Relaxed point defects in Ag2TiTe3 (C2/m)

Each is one defect in a periodic cell, named by the atoms that it adds and removes. Nearby atoms may have rearranged, and its site needn't be the most stable one. Unless it was free, the lattice is the bulk crystal's, which may come from another functional.

One interstitial H atom (Ag16HTe24Ti8, charge +1), loosely relaxed in r2SCAN+rVV10:
49
Lattice="-0.1345 -8.2196 7.3982 0.1345 -8.2196 -7.3982 10.3244 -6.1647 0.0699" pbc="T T T"
Ti 3.15 -10.222 -6.862
Ag 0.821 -8.075 -6.206
Te 5.05 -12.312 -5.978
Te 1.682 -10.126 -4.612
Ag 4.313 -14.351 -4.046
Ag 4.328 -10.301 -3.986
Ag 6.126 -12.34 -3.361
Ag 6.103 -8.241 -3.369
Te 8.735 -16.554 -2.76
Te 8.775 -12.425 -2.713
Te 8.756 -8.338 -2.7
Te 5.329 -14.404 -1.413
Te 5.417 -10.286 -1.358
Te 5.333 -6.152 -1.422
Ag 9.606 -18.603 -1.17
Ag 9.622 -14.521 -1.168
Te 2.131 -12.292 -1.195
Te 2.151 -8.195 -1.18
Te 2.09 -4.056 -1.172
Ag 9.528 -10.372 -1.052
Ti 7.17 -8.089 -0.566
Ti 7.263 -16.497 -0.519
Ti 7.225 -12.484 -0.537
Ti 3.004 -14.348 0.528
Ti 3.036 -10.265 0.516
Ti 2.996 -6.099 0.512
H 7.194 -9.201 1.137
Te 8.173 -18.525 1.196
Te 8.183 -14.467 1.2
Ag 0.688 -12.208 1.159
Ag 0.705 -8.118 1.16
Te 8.149 -6.186 1.221
Ag 0.743 -3.95 1.216
Te 4.931 -16.445 1.418
Te 4.916 -12.358 1.423
Te 8.273 -10.606 1.388
Te 4.895 -8.2 1.446
Te 1.532 -14.252 2.77
Te 1.543 -10.177 2.753
Te 1.52 -6.067 2.757
Ag 4.192 -14.406 3.35
Ag 4.192 -10.305 3.364
Ag 5.98 -12.341 4.043
Ag 5.931 -8.215 4.061
Te 8.63 -12.465 4.691
Te 5.216 -10.293 5.988
Te 1.982 -8.187 6.227
Ag 9.478 -14.524 6.28
Ti 7.134 -12.343 6.904

One interstitial H atom (Ag16HTe24Ti8, charge -1), loosely relaxed in r2SCAN+rVV10:
49
Lattice="-0.1345 -8.2196 7.3982 0.1345 -8.2196 -7.3982 10.3244 -6.1647 0.0699" pbc="T T T"
Ti 3.17 -10.191 -6.875
Ag 0.85 -8.059 -6.166
Te 5.06 -12.335 -5.969
Te 1.689 -10.158 -4.636
Ag 4.352 -14.376 -4.038
Ag 4.352 -10.289 -4.027
Ag 6.162 -12.331 -3.368
Ag 6.097 -8.232 -3.339
Te 8.73 -16.509 -2.755
Te 8.827 -12.438 -2.749
Te 8.756 -8.317 -2.716
Te 5.383 -14.339 -1.392
Te 5.405 -10.335 -1.39
Te 5.379 -6.197 -1.363
Te 2.029 -12.281 -1.307
Ag 9.498 -18.579 -1.17
Ag 9.696 -14.51 -1.157
Ag 9.654 -10.379 -1.154
Te 2.163 -4.073 -1.167
Te 2.162 -16.303 -1.103
Te 2.203 -8.293 -1.116
Ti 7.237 -16.424 -0.519
Ti 7.37 -12.378 -0.525
Ti 7.268 -8.274 -0.486
Ti 3.04 -6.18 0.519
Ti 3.062 -13.992 0.617
Ti 3.105 -10.601 0.615
Te 8.065 -18.512 1.204
Te 8.226 -14.452 1.185
H 2.754 -12.266 1.203
Ag 0.485 -12.23 1.175
Te 8.226 -10.304 1.201
Ag 0.738 -8.149 1.2
Te 8.178 -6.216 1.217
Ag 0.736 -3.996 1.185
Te 4.906 -16.374 1.446
Te 4.91 -8.283 1.444
Te 5.209 -12.332 1.497
Te 1.538 -14.235 2.837
Te 1.527 -10.236 2.79
Te 1.553 -6.082 2.753
Ag 4.199 -14.354 3.422
Ag 4.161 -10.329 3.443
Ag 6.003 -12.33 4.15
Ag 5.935 -8.232 4.052
Te 8.653 -12.468 4.689
Te 5.227 -10.266 6.025
Ag 9.533 -14.525 6.287
Ti 7.142 -12.396 6.932

One interstitial H atom (Ag16HTe24Ti8, atomic moments summing to 0.8 μB), loosely relaxed in r2SCAN+rVV10:
49
Lattice="-0.1345 -8.2196 7.3982 0.1345 -8.2196 -7.3982 10.3244 -6.1647 0.0699" pbc="T T T"
Ti 3.192 -10.255 -6.872
Ag 0.912 -8.101 -6.199
Te 8.387 -14.336 -6.108
Te 5.098 -12.338 -5.981
Te 1.721 -10.18 -4.625
Ag 4.363 -14.38 -4.024
Ag 4.383 -10.277 -4.043
Ag 6.153 -12.334 -3.364
Ag 6.176 -8.223 -3.391
Te 8.793 -16.552 -2.739
Te 8.805 -12.416 -2.729
Te 8.817 -8.319 -2.71
Te 5.402 -14.391 -1.406
Te 5.391 -10.283 -1.422
Te 5.374 -6.169 -1.426
Ag 9.631 -18.622 -1.157
Ag 9.629 -14.503 -1.16
Te 2.155 -12.296 -1.183
Te 2.158 -8.184 -1.174
Te 2.153 -4.077 -1.169
Ag 9.639 -10.384 -1.118
Ti 7.299 -16.487 -0.505
Ti 7.276 -12.336 -0.526
Ti 7.242 -8.239 -0.51
Ti 3.061 -14.344 0.514
Ti 3.053 -10.242 0.521
Ti 3.051 -6.137 0.535
H 8.276 -8.107 0.943
Te 8.186 -18.55 1.195
Te 8.178 -14.416 1.186
Ag 0.706 -12.212 1.168
Ag 0.698 -8.103 1.169
Ag 0.732 -4.009 1.201
Te 8.209 -10.361 1.252
Te 4.966 -16.442 1.401
Te 4.962 -12.316 1.408
Te 4.955 -8.214 1.43
Te 1.59 -14.254 2.763
Te 1.565 -10.169 2.75
Te 1.572 -6.079 2.773
Ag 4.249 -14.4 3.336
Ag 4.218 -10.28 3.371
Ag 6.005 -12.326 4.025
Ag 6.001 -8.222 4.054
Te 8.656 -12.454 4.66
Te 5.261 -10.286 5.99
Te 2.042 -8.197 6.224
Ag 9.525 -14.486 6.285
Ti 7.13 -12.402 6.862
